Relaxed crystal structures

Pt5Al3 (Pbam), relaxed in PBEsol:
{"group": "Pbam", "cell": {"a": 5.409, "b": 10.761, "c": 3.956}, "sites": [["Pt", "2a", 0, 0, 0], ["Pt", "4g", 0.0653, 0.2668, 0], ["Pt", "4h", 0.2085, 0.6077, 0.5], ["Al", "2c", 0, 0.5, 0], ["Al", "4h", 0.1856, 0.8604, 0.5]]}

Sc2Pt5Al (Pbam), relaxed in r2SCAN:
{"group": "Pbam", "cell": {"a": 5.588, "b": 11.11, "c": 4.074}, "sites": [["Sc", "4g", 0.1921, 0.1405, 0], ["Pt", "2b", 0, 0, 0.5], ["Pt", "4g", 0.1985, 0.3942, 0], ["Pt", "4h", 0.0511, 0.7424, 0.5], ["Al", "2d", 0, 0.5, 0.5]]}

Pt5In2Al (Pbam), relaxed in r2SCAN:
{"group": "Pbam", "cell": {"a": 5.569, "b": 11.197, "c": 4.153}, "sites": [["In", "4g", 0.1809, 0.1455, 0], ["Pt", "2b", 0, 0, 0.5], ["Pt", "4g", 0.1945, 0.4036, 0], ["Pt", "4h", 0.038, 0.7307, 0.5], ["Al", "2d", 0, 0.5, 0.5]]}

Pt5Ga2Al (Pbam), relaxed in r2SCAN:
{"group": "Pbam", "cell": {"a": 5.454, "b": 10.923, "c": 3.965}, "sites": [["Pt", "2a", 0, 0, 0], ["Pt", "4g", 0.0712, 0.2718, 0], ["Pt", "4h", 0.2082, 0.6065, 0.5], ["Al", "2c", 0, 0.5, 0], ["Ga", "4h", 0.1788, 0.8598, 0.5]]}

YPt5Ga2 (I4/mmm), relaxed in r2SCAN:
{"group": "I4/mmm", "cell": {"a": 4.106, "c": 15.156}, "sites": [["Y", "2a", 0, 0, 0], ["Pt", "2b", 0, 0, 0.5], ["Pt", "8g", 0, 0.5, 0.1419], ["Ga", "4e", 0, 0, 0.2536]]}

ScPd5Al2 (I4/mmm), relaxed in r2SCAN:
{"group": "I4/mmm", "cell": {"a": 4.045, "c": 14.6}, "sites": [["Sc", "2a", 0, 0, 0], ["Pd", "2b", 0, 0, 0.5], ["Pd", "8g", 0, 0.5, 0.14], ["Al", "4e", 0, 0, 0.2532]]}

Sc2Pd5Al (Pbam), relaxed in r2SCAN:
{"group": "Pbam", "cell": {"a": 5.586, "b": 10.921, "c": 4.136}, "sites": [["Sc", "4g", 0.1785, 0.1417, 0], ["Pd", "2b", 0, 0, 0.5], ["Pd", "4g", 0.1834, 0.3949, 0], ["Pd", "4h", 0.0716, 0.7445, 0.5], ["Al", "2d", 0, 0.5, 0.5]]}
